Relaxed structures: Al(111) on LiF(110) (rock salt structure)

The metal film is strained to fit the substrate, and the learned potential PET-MAD placed it. DFT then relaxed the substrate's upper half and the film's two nearest planes, with the rest of the film rigid.

The interface (40 Al, 36 F and 36 Li atoms), relaxed in r2SCAN+rVV10:
112
Lattice="2.8095 3.9732 0 -11.238 7.9465 0 0 0 27.7903" pbc="T T F"
F -0.003 1.988 5.5
F -5.622 5.961 5.5
F -2.813 5.961 5.5
F -0.003 5.961 5.5
F -8.432 9.934 5.5
F -5.622 9.934 5.5
Li -2.81 3.967 5.62
Li -0.001 3.967 5.62
Li -8.429 7.94 5.62
Li -5.62 7.94 5.62
Li -2.81 7.94 5.62
Li -8.429 11.913 5.62
Li -1.409 1.984 6.802
Li 1.401 1.984 6.802
Li -7.028 5.957 6.802
Li -4.218 5.957 6.802
Li -1.409 5.957 6.802
Li -7.028 9.931 6.802
F -4.217 3.974 6.854
F -1.407 3.974 6.854
F 1.402 3.974 6.854
F -9.836 7.948 6.854
F -7.026 7.948 6.854
F -4.217 7.948 6.854
Li 0 0 8.313
F -2.81 1.987 8.313
F 0 1.987 8.313
Li -5.619 3.973 8.313
Li -2.809 3.973 8.313
Li 0 3.973 8.313
F -8.428 5.96 8.313
F -5.619 5.96 8.313
F -2.809 5.96 8.313
Li -8.429 7.947 8.313
Li -5.619 7.947 8.313
F -8.428 9.933 8.313
Li -1.395 2.005 9.684
F -4.224 3.953 9.742
F -1.404 3.974 9.659
F 1.416 3.996 9.747
Li -7.026 5.938 9.681
Li -1.414 5.945 9.683
Li -4.224 5.959 9.686
F -7.024 7.948 9.738
F -4.219 7.937 9.651
F -9.828 7.958 9.652
Li -9.821 9.935 9.688
Li -7.019 9.957 9.681
F 0.044 2.047 11.147
Li -2.808 3.955 11.125
Li -0.006 3.997 11.119
F -5.635 5.941 11.143
F -2.848 5.906 11.141
F -8.426 5.959 11.133
Li -5.637 7.937 11.127
Li -2.844 7.915 11.132
Li -11.204 7.983 11.141
Li -8.406 7.955 11.125
F -8.414 9.957 11.147
F -2.808 1.989 11.156
F -1.403 3.976 12.332
F -4.259 7.928 12.309
F -9.779 7.961 12.308
Li -7.03 5.799 12.45
Li -7.013 10.091 12.446
Li -1.396 2.152 12.486
Li -1.411 5.801 12.48
Li -4.232 6.083 12.468
Li -9.81 9.802 12.472
F -4.448 3.829 12.723
F -7.02 7.952 12.705
F 1.654 4.156 12.752
Al -4.911 3.709 14.622
Al -7.019 7.955 14.633
Al 2.106 4.271 14.65
Al -2.815 2.02 15.302
Al -0.303 3.079 15.294
Al -2.498 4.896 15.281
Al -7.272 5.207 15.28
Al -4.755 6.444 15.277
Al -9.301 9.478 15.284
Al -6.768 10.699 15.27
Al -4.148 4.888 17.544
Al 0.354 1.679 17.583
Al -1.882 3.315 17.607
Al 0.661 4.487 17.587
Al -1.609 6.111 17.593
Al -6.382 6.501 17.57
Al -3.829 7.686 17.6
Al -8.611 8.058 17.593
Al -6.115 9.242 17.556
Al -8.357 10.855 17.564
Al -1.241 1.835 19.95
Al 1.287 3.027 19.95
Al -3.489 3.425 19.95
Al -0.96 4.617 19.95
Al -5.736 5.014 19.95
Al -3.208 6.206 19.95
Al -7.984 6.603 19.95
Al -5.455 7.795 19.95
Al -10.231 8.193 19.95
Al -7.703 9.384 19.95
Al -0.305 3.16 22.254
Al 2.224 4.352 22.254
Al -2.552 4.749 22.254
Al -0.023 5.941 22.254
Al -4.8 6.338 22.254
Al -2.271 7.53 22.254
Al -7.047 7.928 22.254
Al -4.519 9.12 22.254
Al -9.295 9.517 22.254
Al -6.766 10.709 22.254

The substrate's slab alone (36 F and 36 Li atoms), relaxed in r2SCAN+rVV10:
72
Lattice="2.8095 3.9732 0 -11.238 7.9465 0 0 0 27.7903" pbc="T T F"
F -0.003 1.988 5.5
F -5.622 5.961 5.5
F -2.813 5.961 5.5
F -0.003 5.961 5.5
F -8.432 9.934 5.5
F -5.622 9.934 5.5
Li -2.81 3.967 5.62
Li -0.001 3.967 5.62
Li -8.429 7.94 5.62
Li -5.62 7.94 5.62
Li -2.81 7.94 5.62
Li -8.429 11.913 5.62
Li -1.409 1.984 6.802
Li 1.401 1.984 6.802
Li -7.028 5.957 6.802
Li -4.218 5.957 6.802
Li -1.409 5.957 6.802
Li -7.028 9.931 6.802
F -4.217 3.974 6.854
F -1.407 3.974 6.854
F 1.402 3.974 6.854
F -9.836 7.948 6.854
F -7.026 7.948 6.854
F -4.217 7.948 6.854
Li 0 0 8.313
F -2.81 1.987 8.313
F 0 1.987 8.313
Li -5.619 3.973 8.313
Li -2.809 3.973 8.313
Li 0 3.973 8.313
F -8.428 5.96 8.313
F -5.619 5.96 8.313
F -2.809 5.96 8.313
Li -8.429 7.947 8.313
Li -5.619 7.947 8.313
F -8.428 9.933 8.313
Li -1.407 1.987 9.657
Li 1.403 1.987 9.657
F -4.216 3.973 9.681
F -1.407 3.973 9.681
F 1.403 3.973 9.681
Li -7.026 5.96 9.657
Li -4.216 5.96 9.657
Li -1.407 5.96 9.657
F -9.835 7.947 9.681
F -7.026 7.947 9.681
F -4.216 7.947 9.681
Li -7.026 9.933 9.657
F -0.003 1.987 11.12
F -5.622 5.96 11.12
F -2.812 5.96 11.12
F -0.003 5.96 11.12
F -8.431 9.933 11.12
F -5.622 9.933 11.12
Li -2.812 3.973 11.184
Li -0.003 3.973 11.184
Li 2.807 3.973 11.184
Li -8.431 7.946 11.184
Li -5.622 7.946 11.184
Li -2.812 7.946 11.184
Li -1.408 1.986 12.353
Li 1.402 1.986 12.353
Li -7.027 5.959 12.353
Li -4.217 5.959 12.353
Li -1.408 5.959 12.353
Li -7.027 9.933 12.353
F -4.218 3.973 12.469
F -1.408 3.973 12.469
F 1.402 3.973 12.469
F -9.836 7.946 12.469
F -7.027 7.946 12.469
F -4.218 7.946 12.469

The strained film alone (40 Al atoms), relaxed in r2SCAN+rVV10:
40
Lattice="2.8095 3.9732 0 -11.238 7.9465 0 0 0 27.7903" pbc="T T F"
Al -0.505 0.398 14.737
Al -2.752 1.987 14.737
Al -0.224 3.179 14.737
Al -5 3.577 14.737
Al -2.471 4.769 14.737
Al -7.248 5.166 14.737
Al -4.719 6.358 14.737
Al -9.495 6.755 14.737
Al -6.966 7.947 14.737
Al -9.214 9.537 14.737
Al 0.429 1.723 17.091
Al -1.818 3.312 17.091
Al 0.71 4.504 17.091
Al -4.066 4.902 17.091
Al -1.537 6.094 17.091
Al -6.314 6.491 17.091
Al -3.785 7.683 17.091
Al -8.561 8.08 17.091
Al -6.033 9.272 17.091
Al -8.28 10.861 17.091
Al -1.175 1.848 19.438
Al 1.354 3.04 19.438
Al -3.422 3.437 19.438
Al -0.894 4.629 19.438
Al -5.67 5.026 19.438
Al -3.141 6.218 19.438
Al -7.918 6.615 19.438
Al -5.389 7.807 19.438
Al -10.165 8.205 19.438
Al -7.637 9.397 19.438
Al -0.519 0.391 21.741
Al -2.767 1.98 21.741
Al -0.238 3.172 21.741
Al -5.014 3.569 21.741
Al -2.486 4.761 21.741
Al -7.262 5.159 21.741
Al -4.733 6.351 21.741
Al -9.51 6.748 21.741
Al -6.981 7.94 21.741
Al -9.229 9.529 21.741
